Relaxed structures: Ama2 Sr2SnS4(010) on P21/c La2SiO5(10-1)

1 cell of Sr2SnS4(010) on 1 of La2SiO5(10-1), with [001] along [010]; the film is strained by +3.1% and −3.1% in the plane and +0.5% along its normal. The learned potential PET-MAD placed the film on the substrate, for up to three pairs of terminations. DFT then relaxed up to 6 Å on each side of the interface, with the rest of the substrate held and the rest of the film rigid, and the same atoms of each slab alone.

The interface (24 La, 60 O, 32 S, 12 Si, 8 Sn and 16 Sr atoms), relaxed in r2SCAN+rVV10:
152
Lattice="7.5015 0 0 0 9.6815 0 0 0 53.76" pbc="T T F"
O 0.63 5.784 7.304
O 3.933 2.327 7.579
O 2.765 9.475 7.731
O 5.666 4.455 7.856
O 6.577 9.468 7.958
La 2.704 4.431 8.145
La 0.912 8.067 8.225
Si 6.987 5.23 8.345
Si 3.107 1.221 8.438
La 6.189 2.09 8.62
La 4.736 8.185 8.639
O 2.886 6.65 8.925
O 1.835 1.996 9.04
O 6.573 6.587 9.196
O 0.354 4.16 9.25
O 4.261 0.769 9.556
O 3.221 4.271 10.426
O 7.186 0.875 10.726
O 0.989 8.155 10.724
O 5.615 2.994 10.892
O 4.704 7.979 10.981
La 1.105 2.954 11.236
La 2.807 6.578 11.369
Si 4.332 3.73 11.518
Si 0.565 9.488 11.589
La 6.574 6.623 11.727
La 4.902 0.577 11.86
O 0.968 5.253 12.135
O 1.84 0.545 12.22
O 4.744 5.077 12.35
O 3.47 2.673 12.419
O 6.971 8.917 12.679
O 0.531 2.815 13.616
O 2.757 6.654 13.944
O 4.032 9.059 13.875
O 5.646 1.493 14.08
O 6.553 6.493 14.162
La 2.596 1.499 14.45
La 0.935 5.102 14.563
Si 6.917 2.261 14.696
Si 3.166 8.004 14.783
La 4.686 5.163 14.916
La 6.347 8.767 15.029
O 2.802 3.772 15.317
O 1.895 8.772 15.399
O 6.508 3.611 15.534
O 0.281 1.207 15.604
O 4.281 7.45 15.863
O 3.22 1.348 16.8
O 0.994 5.188 17.129
O 7.221 7.592 17.059
O 5.607 0.027 17.264
O 4.699 5.026 17.346
La 1.155 0.032 17.634
La 2.816 3.636 17.747
Si 4.335 0.794 17.88
Si 0.585 6.538 17.967
La 6.566 3.696 18.1
La 4.905 7.3 18.213
O 0.948 2.306 18.501
O 1.856 7.306 18.583
O 4.744 2.144 18.719
O 3.47 9.422 18.788
O 6.971 5.984 19.047
O 0.531 9.563 19.984
O 2.782 3.7 20.346
O 4.017 6.109 20.268
O 6.561 3.532 20.51
O 5.636 8.267 20.461
La 2.61 8.216 20.827
La 0.953 2.144 20.925
Si 6.928 9.001 21.08
Si 3.148 5.061 21.185
La 4.728 2.224 21.295
La 6.346 5.842 21.385
O 2.85 0.792 21.712
O 1.862 5.816 21.776
O 0.316 7.901 21.9
O 6.548 0.637 21.982
O 4.257 4.542 22.292
O 3.265 7.976 23.23
O 7.056 4.589 23.309
O 1.032 2.281 23.434
O 5.769 6.878 23.634
O 4.77 2.131 23.691
La 1.115 6.893 24.018
La 2.855 0.665 24.088
Si 0.536 3.638 24.175
Si 4.464 7.557 24.285
La 6.61 0.783 24.583
La 4.844 4.319 24.582
O 0.944 9.159 24.568
O 1.752 4.552 24.728
O 4.77 8.956 25.1
O 3.812 6.489 25.346
O 7.063 3.116 25.412
S 3.369 2.46 26.617
S 7.41 6.945 26.893
Sr 1.125 4.3 27.055
Sr 4.52 7.587 27.477
S 6.063 0.289 28.453
Sn 4.715 2.257 28.57
S 6.348 3.979 28.846
Sn 1.052 7.249 29.039
S 2.439 9.181 29
S 2.778 5.562 29.052
Sr 0.737 1.7 29.87
S 3.468 2.361 30.629
S 6.871 7.229 30.774
Sr 4.939 4.844 31.355
Sr 4.757 9.445 31.383
S 6.538 2.252 32.133
S 3.299 7.093 32.235
Sr 0.658 7.095 33.459
Sn 0.716 2.253 33.843
S 2.15 0.34 33.868
S 2.15 4.166 33.87
S 5.902 5.182 34.338
S 5.902 9.006 34.34
Sn 4.467 7.094 34.365
Sr 4.409 2.253 34.749
S 7.05 2.253 35.974
S 2.787 7.093 36.075
Sr 1.011 4.675 36.698
Sr 1.01 9.513 36.7
S 2.787 2.252 37.322
S 7.05 7.093 37.425
Sr 4.409 7.095 38.649
Sn 4.467 2.253 39.033
S 5.901 0.34 39.058
S 5.901 4.166 39.06
S 2.151 5.182 39.527
S 2.151 9.006 39.53
Sn 0.716 7.094 39.555
Sr 0.658 2.253 39.939
S 3.299 2.253 41.163
S 6.538 7.093 41.265
Sr 4.58 4.776 41.842
Sr 4.857 9.552 41.894
S 6.578 2.353 42.563
S 3.191 7.287 42.563
Sr 0.598 6.646 43.818
S 2.31 4.237 44.003
S 2.272 0.563 44.345
Sn 0.8 2.459 44.277
S 5.632 5.244 44.712
Sn 4.165 7.141 44.787
S 5.817 8.943 44.807
Sr 4.626 2.418 44.931
S 7.19 2.434 46.42
S 2.376 7.112 46.356
Sr 0.648 9.42 46.518

The strained slab of Ama2 Sr2SnS4(010) alone (32 S, 8 Sn and 16 Sr atoms), relaxed in r2SCAN+rVV10:
56
Lattice="7.5015 0 0 0 9.6815 0 0 0 33.6" pbc="T T F"
Sr 0.633 4.601 6.949
S 2.384 2.312 7.121
S 7.194 7.299 7.067
Sr 4.622 7.282 8.544
Sn 4.163 2.323 8.707
S 5.809 4.135 8.684
S 5.635 0.428 8.772
S 2.273 5.421 9.134
Sn 0.803 7.319 9.21
S 2.312 9.107 9.478
Sr 0.601 1.85 9.659
S 3.191 2.462 10.927
S 6.58 7.213 10.923
Sr 4.856 4.738 11.598
Sr 4.59 9.636 11.651
S 6.538 2.278 12.23
S 3.299 7.119 12.332
Sr 0.658 7.12 13.557
Sn 0.716 2.278 13.941
S 2.15 0.365 13.966
S 2.15 4.191 13.968
S 5.902 5.207 14.435
S 5.902 9.031 14.438
Sn 4.467 7.119 14.463
Sr 4.409 2.279 14.847
S 7.05 2.278 16.072
S 2.787 7.119 16.173
Sr 1.011 4.7 16.796
Sr 1.01 9.538 16.797
S 2.787 2.278 17.42
S 7.05 7.119 17.522
Sr 4.409 7.12 18.747
Sn 4.467 2.278 19.131
S 5.901 0.365 19.156
S 5.901 4.191 19.157
S 2.151 5.207 19.625
S 2.151 9.031 19.628
Sn 0.716 7.119 19.652
Sr 0.658 2.279 20.037
S 3.299 2.278 21.261
S 6.538 7.119 21.363
Sr 4.58 4.801 21.939
Sr 4.857 9.577 21.992
S 6.578 2.378 22.661
S 3.191 7.312 22.661
Sr 0.598 6.671 23.915
S 2.31 4.262 24.101
S 2.272 0.588 24.443
Sn 0.8 2.484 24.375
S 5.632 5.269 24.81
Sn 4.165 7.167 24.885
S 5.817 8.968 24.905
Sr 4.626 2.443 25.029
S 7.19 2.459 26.518
S 2.376 7.138 26.454
Sr 0.648 9.445 26.616
